Relaxed crystal structures

Sc7V9O24 (P1), relaxed in r2SCAN+U+rVV10:
{"group": "P1", "cell": {"a": 8.256, "b": 8.275, "c": 8.317, "alpha": 109.57, "beta": 109.8, "gamma": 108.77}, "sites": [["Sc", "1a", 0, 0, 0], ["Sc", "1a", 0.0405, 0.2146, 0.7518], ["Sc", "1a", 0.25, 0.4639, 0.2855], ["Sc", "1a", 0.4941, 0.9978, 0.4995], ["Sc", "1a", 0.5288, 0.7836, 0.8189], ["Sc", "1a", 0.7468, 0.9583, 0.2851], ["Sc", "1a", 0.8196, 0.533, 0.7856], ["V", "1a", 0.0343, 0.7139, 0.2556], ["V", "1a", 0.0667, 0.4971, 0.5663], ["V", "1a", 0.2823, 0.7481, 0.0343], ["V", "1a", 0.2857, 0.2491, 0.5351], ["V", "1a", 0.315, 0.0293, 0.7825], ["V", "1a", 0.5315, 0.2784, 0.3123], ["V", "1a", 0.5671, 0.4929, 0.0679], ["V", "1a", 0.7803, 0.2509, 0.0403], ["V", "1a", 0.7882, 0.7426, 0.5317], ["O", "1a", 0.0099, 0.2608, -0.0016], ["O", "1a", 0.0135, 0.4956, 0.3151], ["O", "1a", 0.0155, 0.2184, 0.4902], ["O", "1a", 0.064, 0.9762, 0.7761], ["O", "1a", 0.0579, 0.4849, 0.8124], ["O", "1a", 0.062, 0.7937, 0.0567], ["O", "1a", 0.2297, 0.9807, 0.5026], ["O", "1a", 0.2586, 0.2029, 0.2612], ["O", "1a", 0.2625, 0.776, 0.7871], ["O", "1a", 0.2923, 0.7134, 0.2708], ["O", "1a", 0.3295, 0.5121, 0.5714], ["O", "1a", 0.33, 0.2938, 0.8125], ["O", "1a", 0.5034, 0.6961, 0.0253], ["O", "1a", 0.5148, 0.0186, 0.2572], ["O", "1a", 0.5168, 0.518, 0.2905], ["O", "1a", 0.555, 0.0159, 0.7649], ["O", "1a", 0.5499, 0.2871, 0.5775], ["O", "1a", 0.5453, 0.2288, 0.0671], ["O", "1a", 0.7392, 0.7391, 0.753], ["O", "1a", 0.7491, 0.9758, 0.5458], ["O", "1a", 0.7742, 0.4726, -0.0044], ["O", "1a", 0.7925, 0.025, 0.0823], ["O", "1a", 0.8148, 0.5048, 0.5152], ["O", "1a", 0.83, 0.7481, 0.3083]]}

Mn3V2O8 (Cmce), relaxed in r2SCAN+U+rVV10:
{"group": "Cmce", "cell": {"a": 6.193, "b": 11.695, "c": 8.439}, "sites": [["Mn", "4a", 0, 0, 0], ["Mn", "8e", 0.25, 0.1365, 0.25], ["V", "8f", 0, 0.1212, 0.619], ["O", "8f", 0, 0.0011, 0.7495], ["O", "8f", 0, 0.2462, 0.7259], ["O", "16g", 0.2254, 0.1179, 0.5029]]}

SnVO4 (Cmmm), relaxed in r2SCAN+U+rVV10:
{"group": "Cmmm", "cell": {"a": 6.459, "b": 6.502, "c": 3.104}, "sites": [["Sn", "2a", 0, 0, 0], ["V", "2c", 0.5, 0, 0.5], ["O", "4h", 0.2081, 0, 0.5], ["O", "4i", 0, 0.3137, 0]]}

SnVO4 (I41md), relaxed in r2SCAN+U+rVV10:
{"group": "I4_1md", "cell": {"a": 6.494, "c": 6.2}, "sites": [["Sn", "4a", 0, 0, 0], ["V", "4a", 0, 0, 0.502], ["O", "8b", 0, 0.3092, 0.9875], ["O", "8b", 0, 0.2971, 0.508]]}

TiSnO4 (I41md), no spin, relaxed in r2SCAN+U+rVV10:
{"group": "I4_1md", "cell": {"a": 6.596, "c": 6.186}, "sites": [["Sn", "4a", 0, 0, 0], ["Ti", "4a", 0, 0, 0.4979], ["O", "8b", 0, 0.3069, 0.9893], ["O", "8b", 0, 0.3031, 0.5104]]}

TiSnO4 (Cmmm), no spin, relaxed in r2SCAN+U+rVV10:
{"group": "Cmmm", "cell": {"a": 6.601, "b": 6.62, "c": 3.076}, "sites": [["Sn", "2a", 0, 0, 0], ["Ti", "2c", 0.5, 0, 0.5], ["O", "4h", 0.203, 0, 0.5], ["O", "4i", 0, 0.3126, 0]]}

Zn2V4O9 (P-1), relaxed in r2SCAN+U+rVV10:
{"group": "P-1", "cell": {"a": 4.999, "b": 5.019, "c": 13.763, "alpha": 89.02, "beta": 89.47, "gamma": 60.19}, "sites": [["Zn", "2i", 0.0133, 0.0055, 0.3568], ["Zn", "2i", 0.0151, 0.9923, 0.1431], ["V", "2i", 0.3272, 0.324, 0.6851], ["V", "2i", 0.3321, 0.3202, 0.982], ["V", "2i", 0.349, 0.3332, 0.1879], ["V", "2i", 0.3451, 0.3211, 0.4818], ["O", "2i", 0.0073, 0.6686, 0.248], ["O", "2i", 0.0303, 0.6188, 0.5802], ["O", "2i", 0.035, 0.3459, 0.0816], ["O", "2i", 0.3129, 0.0098, 0.2497], ["O", "2i", 0.3447, 0.0114, 0.5842], ["O", "2i", 0.3477, 0.6207, 0.0788], ["O", "2i", 0.3458, 0.6634, 0.7524], ["O", "2i", 0.3676, 0.9843, 0.9152], ["O", "2i", 0.3827, 0.6557, 0.4192]]}

Zn2V4O9 (C2/c), relaxed in r2SCAN+U+rVV10:
{"group": "C2/c", "cell": {"a": 8.583, "b": 5.114, "c": 13.873, "beta": 93.19}, "sites": [["Zn", "8f", 0.1743, 0.0147, 0.469], ["V", "8f", 0.0033, 0.4944, 0.6487], ["V", "8f", 0.159, 0.0041, 0.1813], ["O", "4e", 0, 0.1979, 0.25], ["O", "8f", 0.0049, 0.163, 0.5898], ["O", "8f", 0.1452, 0.3317, 0.0916], ["O", "8f", 0.1505, 0.3473, 0.7526], ["O", "8f", 0.1872, 0.3766, 0.4138]]}

Zn2V4O9 (P1), relaxed in r2SCAN+U+rVV10:
{"group": "P1", "cell": {"a": 5, "b": 5.03, "c": 13.737, "alpha": 89.17, "beta": 89.49, "gamma": 60.26}, "sites": [["Zn", "1a", 0.0133, 0.0055, 0.3568], ["Zn", "1a", 0.9886, 0.9947, 0.6428], ["Zn", "1a", 0.0132, 0.9936, 0.1433], ["Zn", "1a", 0.9849, 0.0089, 0.8571], ["V", "1a", 0.3295, 0.3236, 0.686], ["V", "1a", 0.6727, 0.6773, 0.3158], ["V", "1a", 0.3298, 0.3241, 0.983], ["V", "1a", 0.6678, 0.6772, 0.0193], ["V", "1a", 0.3488, 0.3329, 0.1883], ["V", "1a", 0.6517, 0.6674, 0.8124], ["V", "1a", 0.3444, 0.3241, 0.4828], ["V", "1a", 0.6584, 0.6756, 0.5194], ["O", "1a", 0.0053, 0.6715, 0.2488], ["O", "1a", 0.9915, 0.3357, 0.7527], ["O", "1a", 0.0343, 0.6175, 0.5799], ["O", "1a", 0.9719, 0.3806, 0.419], ["O", "1a", 0.0405, 0.3445, 0.0831], ["O", "1a", 0.9703, 0.6534, 0.9195], ["O", "1a", 0.3138, 0.0087, 0.2499], ["O", "1a", 0.6893, 0.9895, 0.7505], ["O", "1a", 0.3369, 0.0209, 0.5835], ["O", "1a", 0.6453, 0.9982, 0.4165], ["O", "1a", 0.3449, 0.6216, 0.0786], ["O", "1a", 0.6501, 0.3809, 0.9201], ["O", "1a", 0.3434, 0.6688, 0.7534], ["O", "1a", 0.6523, 0.34, 0.2483], ["O", "1a", 0.3679, 0.9964, 0.9158], ["O", "1a", 0.6307, 0.0278, 0.0841], ["O", "1a", 0.3806, 0.6525, 0.42], ["O", "1a", 0.6157, 0.3417, 0.5821]]}

Ca2VO3 (P-3m1), relaxed in r2SCAN+U+rVV10:
{"group": "P-3m1", "cell": {"a": 3.275, "c": 7.859}, "sites": [["Ca", "2d", "1/3", "2/3", 0.3214], ["V", "1a", 0, 0, 0], ["O", "1b", 0, 0, 0.5], ["O", "2d", "1/3", "2/3", 0.855]]}

CaO (Fm-3m), no spin, relaxed in r2SCAN+U+rVV10:
{"group": "Fm-3m", "cell": {"a": 4.78}, "sites": [["Ca", "4a", 0, 0, 0], ["O", "4b", 0.5, 0.5, 0.5]]}
